Relaxed structures: P63mc GaN(11-20) on P63mc ZnO(11-20)

1 cell of GaN(11-20) on 1 of ZnO(11-20), with [0001] along [0001]; the film is strained by +1.6% and +0.4% in the plane and −0.5% along its normal. The learned potential PET-MAD placed the film on the substrate, for up to three pairs of terminations. DFT then relaxed up to 6 Å on each side of the interface, with the rest of the substrate held and the rest of the film rigid, and the same atoms of each slab alone.

The interface (24 Ga, 24 N, 28 O and 28 Zn atoms), relaxed in r2SCAN+rVV10:
104
Lattice="5.2019 0 0 0 5.5981 0 0 0 53.76" pbc="T T F"
O 3.242 0.98 6.922
O 0.642 4.628 6.925
Zn 5.065 0.711 7.168
Zn 2.465 4.895 7.17
O 0.631 1.843 8.544
Zn 2.601 1.911 8.493
Zn 0 3.692 8.491
O 3.232 3.761 8.543
O 3.218 0.95 10.14
O 0.618 4.651 10.141
Zn 5.193 0.916 10.174
Zn 2.592 4.683 10.176
O 0.627 1.866 11.763
Zn 2.603 1.866 11.763
Zn 0.002 3.732 11.763
O 3.228 3.732 11.763
Zn 0.002 0.933 13.379
O 3.228 0.933 13.379
O 0.627 4.665 13.379
Zn 2.603 4.665 13.379
O 0.627 1.866 14.995
Zn 2.603 1.866 14.995
Zn 0.002 3.732 14.995
O 3.228 3.732 14.995
Zn 0.002 0.933 16.611
O 3.228 0.933 16.611
O 0.627 4.665 16.611
Zn 2.603 4.665 16.611
O 0.627 1.866 18.227
Zn 2.603 1.866 18.227
Zn 0.002 3.732 18.227
O 3.228 3.732 18.227
Zn 0.002 0.933 19.843
O 3.228 0.933 19.843
O 0.627 4.665 19.843
Zn 2.603 4.665 19.843
O 0.627 1.866 21.459
Zn 2.603 1.866 21.459
Zn 0.002 3.732 21.459
O 3.228 3.732 21.459
Zn 0 0.928 23.07
O 3.229 0.932 23.065
O 0.628 4.664 23.066
Zn 2.601 4.669 23.071
O 0.626 1.859 24.684
Zn 2.598 1.875 24.674
O 3.227 3.737 24.683
Zn 5.199 3.72 24.674
Zn 0.004 0.913 26.29
O 3.232 0.948 26.274
O 0.631 4.646 26.274
Zn 2.605 4.681 26.291
O 0.638 1.827 27.929
Zn 2.663 1.842 27.942
Zn 0.062 3.75 27.942
O 3.239 3.766 27.929
Ga 0.068 0.901 29.523
N 3.351 0.891 29.511
N 0.75 4.702 29.511
Ga 2.669 4.692 29.523
N 0.745 1.888 31.051
Ga 2.702 1.861 31.057
Ga 0.101 3.732 31.057
N 3.346 3.705 31.051
Ga 0.102 0.929 32.635
N 3.344 0.916 32.64
N 0.744 4.678 32.639
Ga 2.703 4.664 32.636
N 0.745 1.877 34.209
Ga 2.704 1.867 34.214
Ga 0.103 3.726 34.212
N 3.347 3.716 34.21
Ga 0.105 0.927 35.787
N 3.346 0.919 35.788
N 0.744 4.674 35.787
Ga 2.705 4.666 35.788
N 0.744 1.875 37.369
Ga 2.705 1.867 37.371
Ga 0.105 3.726 37.369
N 3.346 3.718 37.371
Ga 0.105 0.927 38.952
N 3.346 0.919 38.953
N 0.744 4.674 38.952
Ga 2.705 4.666 38.953
N 0.744 1.875 40.534
Ga 2.705 1.867 40.536
Ga 0.105 3.726 40.534
N 3.346 3.718 40.536
Ga 0.105 0.927 42.117
N 3.346 0.919 42.118
N 0.744 4.674 42.117
Ga 2.705 4.666 42.118
N 0.737 1.864 43.701
Ga 2.7 1.874 43.673
Ga 0.1 3.718 43.673
N 3.339 3.727 43.702
Ga 0.105 0.906 45.323
N 3.352 0.919 45.284
N 0.751 4.673 45.285
Ga 2.707 4.686 45.323
Ga 2.586 2.064 46.622
Ga 5.186 3.527 46.62
N 0.775 1.866 46.844
N 3.377 3.725 46.844

The strained slab of P63mc GaN(11-20) alone (24 Ga and 24 N atoms), relaxed in r2SCAN+rVV10:
48
Lattice="5.2019 0 0 0 5.5981 0 0 0 30.72" pbc="T T F"
N 3.376 0.922 6.684
N 0.775 4.672 6.683
Ga 5.188 0.736 6.893
Ga 2.587 4.857 6.893
N 0.755 1.879 8.238
Ga 2.71 1.885 8.199
Ga 0.109 3.709 8.199
N 3.356 3.715 8.239
Ga 0.102 0.922 9.845
N 3.343 0.929 9.827
N 0.743 4.666 9.826
Ga 2.704 4.673 9.845
N 0.747 1.879 11.407
Ga 2.707 1.867 11.402
Ga 0.106 3.728 11.401
N 3.348 3.717 11.408
Ga 0.104 0.929 12.982
N 3.346 0.92 12.984
N 0.744 4.675 12.982
Ga 2.705 4.667 12.984
N 0.744 1.876 14.565
Ga 2.705 1.868 14.566
Ga 0.104 3.728 14.565
N 3.346 3.72 14.566
Ga 0.104 0.929 16.148
N 3.346 0.92 16.149
N 0.744 4.675 16.148
Ga 2.705 4.667 16.149
N 0.744 1.876 17.73
Ga 2.705 1.868 17.732
Ga 0.104 3.728 17.73
N 3.346 3.72 17.732
Ga 0.104 0.929 19.313
N 3.346 0.92 19.314
N 0.744 4.675 19.313
Ga 2.705 4.667 19.314
N 0.737 1.865 20.897
Ga 2.7 1.875 20.869
Ga 0.099 3.72 20.869
N 3.339 3.728 20.898
Ga 0.105 0.907 22.519
N 3.352 0.92 22.48
N 0.75 4.674 22.48
Ga 2.707 4.687 22.519
Ga 2.585 2.066 23.818
Ga 5.186 3.528 23.816
N 0.775 1.867 24.04
N 3.377 3.727 24.04
